Relaxed structures from a DFT study of CO2 adsorbed on Ru(10-15) precovered with 8.9 O per nm²

They can include metastable forms and reference structures, such as a clean host or a free molecule. Learned potentials proposed many of the starting structures, and made any amorphous part.

A slab (CO14Ru80), relaxed in rev-vdW-DF2 with the first 40 atoms held:
95
Lattice="12.5651 0 0 -1.1695 10.7792 0 0 0 25" pbc="T T F"
Ru 6.883 0.747 6
Ru 6.591 3.442 6
Ru 6.299 6.136 6
Ru 6.006 8.831 6
Ru 0.308 0.034 6.134
Ru 0.016 2.728 6.134
Ru -0.276 5.423 6.134
Ru -0.569 8.118 6.134
Ru 4.544 1.856 6.803
Ru 4.252 4.551 6.803
Ru 3.96 7.246 6.803
Ru 3.667 9.941 6.803
Ru 10.535 1.143 6.937
Ru 10.242 3.838 6.937
Ru 9.95 6.533 6.937
Ru 9.657 9.227 6.937
Ru 2.498 0.271 7.607
Ru 2.205 2.966 7.607
Ru 1.913 5.661 7.607
Ru 1.621 8.355 7.607
Ru 8.196 2.252 7.741
Ru 7.903 4.947 7.741
Ru 7.611 7.642 7.741
Ru 7.318 10.337 7.741
Ru 0.159 1.381 8.411
Ru -0.134 4.075 8.411
Ru -0.426 6.77 8.411
Ru -0.718 9.465 8.411
Ru 6.149 0.667 8.544
Ru 5.857 3.362 8.544
Ru 5.564 6.057 8.544
Ru 5.272 8.752 8.544
Ru 10.385 2.49 9.214
Ru 10.092 5.185 9.214
Ru 9.8 7.88 9.214
Ru 9.508 10.574 9.214
Ru 3.81 1.777 9.348
Ru 3.518 4.471 9.348
Ru 3.225 7.166 9.348
Ru 2.933 9.861 9.348
Ru 8.339 0.905 10.007
Ru 8.046 3.599 10.007
Ru 7.755 6.294 10.007
Ru 7.461 8.989 10.007
Ru 1.78 0.194 10.122
Ru 1.488 2.889 10.12
Ru 1.195 5.583 10.118
Ru 0.903 8.278 10.12
Ru 5.982 2.013 10.804
Ru 5.687 4.709 10.805
Ru 5.396 7.402 10.805
Ru 5.106 10.098 10.805
Ru 11.971 1.298 10.939
Ru 11.679 3.999 10.946
Ru 11.388 6.683 10.946
Ru 11.094 9.384 10.939
Ru 3.928 0.427 11.599
Ru 3.636 3.122 11.597
Ru 3.341 5.816 11.6
Ru 3.052 8.511 11.597
Ru 9.69 2.412 11.843
Ru 9.397 5.108 11.839
Ru 9.105 7.805 11.843
Ru 8.81 10.498 11.843
Ru 1.701 1.549 12.334
Ru 1.407 4.244 12.333
Ru 1.115 6.936 12.333
Ru 0.824 9.631 12.334
Ru 7.486 0.813 12.516
Ru 7.189 3.507 12.512
Ru 6.897 6.202 12.513
Ru 6.608 8.896 12.516
O 9.305 1.009 13.246
Ru 11.972 2.658 13.162
O 9.008 3.701 13.246
Ru 11.673 5.356 13.189
O 8.716 6.4 13.245
Ru 11.386 8.057 13.162
O 8.427 9.093 13.246
Ru 11.091 10.747 13.163
Ru 5.284 1.936 13.354
Ru 4.993 4.631 13.355
Ru 4.699 7.327 13.354
Ru 4.406 10.022 13.353
O 0.692 1.436 14.056
O 0.417 4.124 14.052
O 0.122 6.841 14.052
O -0.186 9.525 14.056
O 5.25 0.571 14.694
O 4.958 3.265 14.694
O 4.669 5.96 14.694
O 4.372 8.655 14.693
O 10.461 5.221 15.45
C 9.313 5.101 15.686
O 8.188 4.981 15.95

A slab (CO14Ru80), relaxed in rev-vdW-DF2 with the first 40 atoms held:
95
Lattice="12.5651 0 0 -1.1695 10.7792 0 0 0 25" pbc="T T F"
Ru 6.883 0.747 6
Ru 6.591 3.442 6
Ru 6.299 6.136 6
Ru 6.006 8.831 6
Ru 0.308 0.034 6.134
Ru 0.016 2.728 6.134
Ru -0.276 5.423 6.134
Ru -0.569 8.118 6.134
Ru 4.544 1.856 6.803
Ru 4.252 4.551 6.803
Ru 3.96 7.246 6.803
Ru 3.667 9.941 6.803
Ru 10.535 1.143 6.937
Ru 10.242 3.838 6.937
Ru 9.95 6.533 6.937
Ru 9.657 9.227 6.937
Ru 2.498 0.271 7.607
Ru 2.205 2.966 7.607
Ru 1.913 5.661 7.607
Ru 1.621 8.355 7.607
Ru 8.196 2.252 7.741
Ru 7.903 4.947 7.741
Ru 7.611 7.642 7.741
Ru 7.318 10.337 7.741
Ru 0.159 1.381 8.411
Ru -0.134 4.075 8.411
Ru -0.426 6.77 8.411
Ru -0.718 9.465 8.411
Ru 6.149 0.667 8.544
Ru 5.857 3.362 8.544
Ru 5.564 6.057 8.544
Ru 5.272 8.752 8.544
Ru 10.385 2.49 9.214
Ru 10.092 5.185 9.214
Ru 9.8 7.88 9.214
Ru 9.508 10.574 9.214
Ru 3.81 1.777 9.348
Ru 3.518 4.471 9.348
Ru 3.225 7.166 9.348
Ru 2.933 9.861 9.348
Ru 8.341 0.911 9.995
Ru 8.058 3.604 9.994
Ru 7.762 6.287 9.992
Ru 7.499 8.989 10.02
Ru 1.755 0.204 10.099
Ru 0.88 8.263 10.098
Ru 1.488 2.875 10.158
Ru 1.192 5.596 10.157
Ru 5.971 2.005 10.818
Ru 5.67 4.708 10.818
Ru 5.384 7.395 10.803
Ru 5.081 10.104 10.818
Ru 11.981 1.302 10.918
Ru 11.686 3.994 10.922
Ru 11.398 6.688 10.917
Ru 11.086 9.382 10.941
Ru 3.995 0.456 11.633
Ru 3.656 3.15 11.605
Ru 3.364 5.793 11.608
Ru 3.127 8.497 11.628
Ru 9.696 2.423 11.831
Ru 9.404 5.108 11.835
Ru 9.072 7.83 11.846
Ru 8.787 10.46 11.839
Ru 1.609 1.533 12.437
Ru 1.375 4.238 12.373
Ru 1.023 6.931 12.434
Ru 0.718 9.622 12.371
Ru 7.517 0.81 12.504
Ru 7.232 3.514 12.492
Ru 6.93 6.211 12.493
Ru 6.643 8.898 12.457
O 9.336 1.006 13.232
Ru 11.954 2.686 13.169
Ru 11.67 5.332 13.171
O 8.742 6.407 13.243
Ru 11.309 8.108 13.167
Ru 11.029 10.674 13.165
O 2.899 0.32 13.293
O 9.044 3.711 13.254
O 2.022 8.396 13.285
Ru 5.381 1.986 13.379
Ru 5.046 4.636 13.374
Ru 4.779 7.287 13.366
Ru 4.516 10.038 13.377
C 8.849 9.134 13.612
O 0.519 1.354 14.145
O 0.405 4.133 14.121
O -0.077 6.875 14.145
O 7.738 9.012 14.229
O 9.969 9.261 14.366
O 5.495 0.615 14.709
O 5.095 3.291 14.738
O 4.781 5.959 14.734
O 4.532 8.658 14.686

A slab (CO14Ru80), relaxed in rev-vdW-DF2 with the first 40 atoms held:
95
Lattice="12.5651 0 0 -1.1695 10.7792 0 0 0 25" pbc="T T F"
Ru 6.883 0.747 6
Ru 6.591 3.442 6
Ru 6.299 6.136 6
Ru 6.006 8.831 6
Ru 0.308 0.034 6.134
Ru 0.016 2.728 6.134
Ru -0.276 5.423 6.134
Ru -0.569 8.118 6.134
Ru 4.544 1.856 6.803
Ru 4.252 4.551 6.803
Ru 3.96 7.246 6.803
Ru 3.667 9.941 6.803
Ru 10.535 1.143 6.937
Ru 10.242 3.838 6.937
Ru 9.95 6.533 6.937
Ru 9.657 9.227 6.937
Ru 2.498 0.271 7.607
Ru 2.205 2.966 7.607
Ru 1.913 5.661 7.607
Ru 1.621 8.355 7.607
Ru 8.196 2.252 7.741
Ru 7.903 4.947 7.741
Ru 7.611 7.642 7.741
Ru 7.318 10.337 7.741
Ru 0.159 1.381 8.411
Ru -0.134 4.075 8.411
Ru -0.426 6.77 8.411
Ru -0.718 9.465 8.411
Ru 6.149 0.667 8.544
Ru 5.857 3.362 8.544
Ru 5.564 6.057 8.544
Ru 5.272 8.752 8.544
Ru 10.385 2.49 9.214
Ru 10.092 5.185 9.214
Ru 9.8 7.88 9.214
Ru 9.508 10.574 9.214
Ru 3.81 1.777 9.348
Ru 3.518 4.471 9.348
Ru 3.225 7.166 9.348
Ru 2.933 9.861 9.348
Ru 8.338 0.904 10.007
Ru 8.046 3.599 10.008
Ru 7.755 6.293 10.008
Ru 7.461 8.988 10.007
Ru 1.78 0.194 10.122
Ru 1.488 2.889 10.12
Ru 1.196 5.583 10.119
Ru 0.903 8.278 10.12
Ru 5.982 2.014 10.805
Ru 5.69 4.708 10.806
Ru 5.397 7.402 10.806
Ru 5.105 10.097 10.805
Ru 11.97 1.298 10.938
Ru 11.68 3.998 10.943
Ru 11.388 6.684 10.943
Ru 11.093 9.384 10.938
Ru 3.927 0.427 11.599
Ru 3.636 3.122 11.597
Ru 3.341 5.816 11.599
Ru 3.051 8.511 11.597
Ru 9.689 2.412 11.841
Ru 9.396 5.108 11.84
Ru 9.104 7.805 11.841
Ru 8.811 10.498 11.842
Ru 1.699 1.55 12.335
Ru 1.404 4.244 12.333
Ru 1.112 6.935 12.333
Ru 0.822 9.63 12.335
Ru 7.486 0.813 12.516
Ru 7.191 3.507 12.518
Ru 6.899 6.203 12.519
Ru 6.608 8.897 12.517
O 9.304 1.009 13.245
Ru 11.97 2.659 13.161
O 9.01 3.702 13.24
Ru 11.67 5.356 13.181
O 8.718 6.4 13.24
Ru 11.385 8.055 13.161
O 8.427 9.094 13.245
Ru 11.089 10.746 13.163
Ru 5.283 1.936 13.354
Ru 4.991 4.631 13.355
Ru 4.699 7.327 13.354
Ru 4.406 10.022 13.354
O 0.687 1.437 14.057
O 0.412 4.126 14.06
O 0.118 6.838 14.059
O -0.191 9.524 14.057
O 5.253 0.571 14.695
O 4.962 3.265 14.695
O 4.67 5.961 14.695
O 4.376 8.655 14.694
O 10.606 5.239 15.534
C 11.309 5.288 16.479
O -0.572 5.336 17.416

A slab (CO14Ru80), relaxed in rev-vdW-DF2 with the first 40 atoms held:
95
Lattice="12.5651 0 0 -1.1695 10.7792 0 0 0 25" pbc="T T F"
Ru 6.883 0.747 6
Ru 6.591 3.442 6
Ru 6.299 6.136 6
Ru 6.006 8.831 6
Ru 0.308 0.034 6.134
Ru 0.016 2.728 6.134
Ru -0.276 5.423 6.134
Ru -0.569 8.118 6.134
Ru 4.544 1.856 6.803
Ru 4.252 4.551 6.803
Ru 3.96 7.246 6.803
Ru 3.667 9.941 6.803
Ru 10.535 1.143 6.937
Ru 10.242 3.838 6.937
Ru 9.95 6.533 6.937
Ru 9.657 9.227 6.937
Ru 2.498 0.271 7.607
Ru 2.205 2.966 7.607
Ru 1.913 5.661 7.607
Ru 1.621 8.355 7.607
Ru 8.196 2.252 7.741
Ru 7.903 4.947 7.741
Ru 7.611 7.642 7.741
Ru 7.318 10.337 7.741
Ru 0.159 1.381 8.411
Ru -0.134 4.075 8.411
Ru -0.426 6.77 8.411
Ru -0.718 9.465 8.411
Ru 6.149 0.667 8.544
Ru 5.857 3.362 8.544
Ru 5.564 6.057 8.544
Ru 5.272 8.752 8.544
Ru 10.385 2.49 9.214
Ru 10.092 5.185 9.214
Ru 9.8 7.88 9.214
Ru 9.508 10.574 9.214
Ru 3.81 1.777 9.348
Ru 3.518 4.471 9.348
Ru 3.225 7.166 9.348
Ru 2.933 9.861 9.348
Ru 8.348 0.907 9.998
Ru 8.058 3.613 10.004
Ru 7.781 6.305 10.026
Ru 7.473 8.983 10.009
Ru 1.737 0.186 10.104
Ru 1.45 2.902 10.112
Ru 0.871 8.271 10.115
Ru 1.179 5.584 10.177
Ru 5.969 2.003 10.814
Ru 5.682 4.714 10.816
Ru 5.395 7.409 10.809
Ru 5.085 10.088 10.822
Ru 11.669 3.981 10.93
Ru 11.376 6.692 10.932
Ru 11.102 9.367 10.932
Ru 11.957 1.308 10.955
Ru 3.704 3.153 11.642
Ru 3.364 5.81 11.633
Ru 3.106 8.503 11.647
Ru 3.996 0.423 11.67
Ru 8.786 10.489 11.66
Ru 9.605 2.398 11.794
Ru 9.273 5.113 11.767
Ru 9.012 7.848 11.826
Ru 1.557 1.506 12.395
Ru 1.315 4.242 12.391
Ru 0.991 6.886 12.41
Ru 0.651 9.657 12.414
Ru 7.609 0.885 12.485
Ru 7.313 3.43 12.488
Ru 6.962 6.219 12.468
Ru 6.699 8.897 12.476
Ru 11.464 5.315 13.243
Ru 11.268 8.068 13.155
Ru 10.927 10.702 13.161
O 2.833 0.317 13.34
Ru 11.81 2.534 13.322
O 2.561 2.991 13.285
O 1.945 8.388 13.282
Ru 5.377 1.946 13.377
Ru 5.119 4.639 13.383
Ru 4.776 7.299 13.351
Ru 4.545 10.045 13.389
O 8.614 2.288 13.571
O 9.656 5.167 13.682
C 8.79 8.187 13.884
O 0.176 4.055 14.072
O -0.099 6.795 14.13
O 7.668 8.616 14.317
O 11.298 1.092 14.417
O 9.807 8.029 14.634
O 5.471 0.592 14.731
O 5.138 3.283 14.724
O 4.932 5.98 14.729
O 4.522 8.655 14.681

A slab (CO14Ru80), relaxed in rev-vdW-DF2 with the first 40 atoms held:
95
Lattice="12.5651 0 0 -1.1695 10.7792 0 0 0 25" pbc="T T F"
Ru 6.883 0.747 6
Ru 6.591 3.442 6
Ru 6.299 6.136 6
Ru 6.006 8.831 6
Ru 0.308 0.034 6.134
Ru 0.016 2.728 6.134
Ru -0.276 5.423 6.134
Ru -0.569 8.118 6.134
Ru 4.544 1.856 6.803
Ru 4.252 4.551 6.803
Ru 3.96 7.246 6.803
Ru 3.667 9.941 6.803
Ru 10.535 1.143 6.937
Ru 10.242 3.838 6.937
Ru 9.95 6.533 6.937
Ru 9.657 9.227 6.937
Ru 2.498 0.271 7.607
Ru 2.205 2.966 7.607
Ru 1.913 5.661 7.607
Ru 1.621 8.355 7.607
Ru 8.196 2.252 7.741
Ru 7.903 4.947 7.741
Ru 7.611 7.642 7.741
Ru 7.318 10.337 7.741
Ru 0.159 1.381 8.411
Ru -0.134 4.075 8.411
Ru -0.426 6.77 8.411
Ru -0.718 9.465 8.411
Ru 6.149 0.667 8.544
Ru 5.857 3.362 8.544
Ru 5.564 6.057 8.544
Ru 5.272 8.752 8.544
Ru 10.385 2.49 9.214
Ru 10.092 5.185 9.214
Ru 9.8 7.88 9.214
Ru 9.508 10.574 9.214
Ru 3.81 1.777 9.348
Ru 3.518 4.471 9.348
Ru 3.225 7.166 9.348
Ru 2.933 9.861 9.348
Ru 8.348 0.904 10.021
Ru 8.044 3.604 10.003
Ru 7.758 6.293 10.01
Ru 7.458 8.984 10.001
Ru 1.765 0.184 10.109
Ru 1.472 2.895 10.107
Ru 1.195 5.575 10.123
Ru 0.899 8.284 10.125
Ru 5.979 2.019 10.802
Ru 5.692 4.708 10.802
Ru 5.394 7.402 10.807
Ru 5.105 10.091 10.8
Ru 11.097 9.397 10.949
Ru 11.969 1.296 10.971
Ru 11.686 3.986 10.957
Ru 11.397 6.682 10.952
Ru 3.922 0.43 11.585
Ru 3.631 3.119 11.59
Ru 3.345 5.822 11.592
Ru 3.053 8.505 11.59
Ru 9.68 2.41 11.822
Ru 9.403 5.113 11.84
Ru 9.114 7.8 11.844
Ru 8.802 10.496 11.824
Ru 1.67 1.547 12.268
Ru 1.444 4.224 12.328
Ru 1.121 6.935 12.34
Ru 0.856 9.66 12.329
Ru 7.424 0.807 12.526
Ru 7.185 3.509 12.515
Ru 6.891 6.201 12.52
Ru 6.605 8.892 12.518
O 9.213 0.999 13.191
O 9.014 3.695 13.232
Ru 11.692 5.386 13.193
O 8.71 6.398 13.246
Ru 11.412 8.036 13.167
O 8.43 9.099 13.232
Ru 12.236 0.014 13.283
Ru 11.962 2.61 13.274
Ru 5.26 1.943 13.355
Ru 4.985 4.632 13.353
Ru 4.698 7.326 13.357
Ru 4.388 10.009 13.352
O 0.422 4.066 14.018
O -0.191 9.582 14.019
O 0.169 6.848 14.081
O 11.315 1.231 14.37
O 5.216 0.567 14.685
O 4.934 3.265 14.697
O 4.681 5.959 14.697
O 4.378 8.654 14.701
O 10.477 5.183 15.454
C 9.332 5.041 15.691
O 8.208 4.906 15.954
